Relaxed point defects in Ag2CdSnSe2S2 (C2)

Each is one defect in a periodic cell, named by the atoms that it adds and removes. Nearby atoms may have rearranged, and its site needn't be the most stable one. Unless it was free, the lattice is the bulk crystal's, which may come from another functional.

One Cd vacancy (Ag16Cd7S16Se16Sn8), relaxed in r2SCAN+rVV10:
63
Lattice="5.0877 0 -10.513 -10.8782 0 -5.3678 3.2466 11.6229 21.1373" pbc="T T T"
Ag -3.281 0.113 -14.255
Cd -1.613 0.014 -10.57
Se -3.698 1.538 -9.918
Sn 3.849 0.103 -7.933
Sn -2.895 2.946 -7.94
S 1.9 1.428 -7.27
S -4.803 4.314 -7.28
Se -2.092 1.538 -5.962
Cd -4.177 0.014 -5.31
Cd 2.544 2.891 -5.256
Cd -4.143 5.781 -5.283
Se -6.252 1.534 -4.65
Se 0.446 4.397 -4.575
Ag -1.506 2.769 -3.633
S -3.514 4.31 -3.287
S 3.188 1.428 -3.243
Sn -5.439 2.944 -2.684
Sn 1.239 0.103 -2.58
Sn 1.26 5.795 -2.579
S -7.364 4.31 -2.081
S -0.505 1.516 -1.778
Ag -9.372 2.769 -1.735
Ag -2.51 0.113 -1.626
Ag 3.929 3.071 -1.424
Ag -2.603 5.674 -1.312
Se -4.626 1.534 -0.718
Se 1.754 4.251 -0.668
Se -4.637 7.302 -0.727
Se -1.754 4.251 0.668
Ag 2.603 5.674 1.312
Ag -3.929 3.071 1.424
Ag -4.072 8.701 1.473
S 0.505 1.516 1.778
S -6.075 4.314 1.912
S 0.664 7.199 1.985
Sn -1.26 5.795 2.579
S -3.135 7.212 3.268
Ag -5.147 5.784 3.737
Ag 1.488 8.725 3.773
Se -0.446 4.397 4.575
Se -0.465 10.27 4.628
Cd 4.143 5.781 5.283
Cd -2.544 8.723 5.256
Se 2.095 7.335 5.987
Ag -6.575 8.725 6.74
Ag 0.059 5.784 6.776
S -1.952 7.212 7.245
S 4.803 10.153 7.312
Sn 2.895 8.772 7.94
S -5.752 7.199 8.528
S 0.987 10.153 8.569
Ag -1.015 8.701 9.04
Se -3.047 10.24 9.803
Se 3.696 7.335 9.893
Cd -5.088 8.681 10.513
Se -0.451 7.302 11.24
Se 6.255 10.27 11.252
Ag -2.466 11.597 12.008
S 2.247 10.127 12.554
Sn 0.351 8.739 13.197
S -1.544 10.127 13.84
Ag 3.169 11.597 14.386
Se 3.75 10.24 16.591
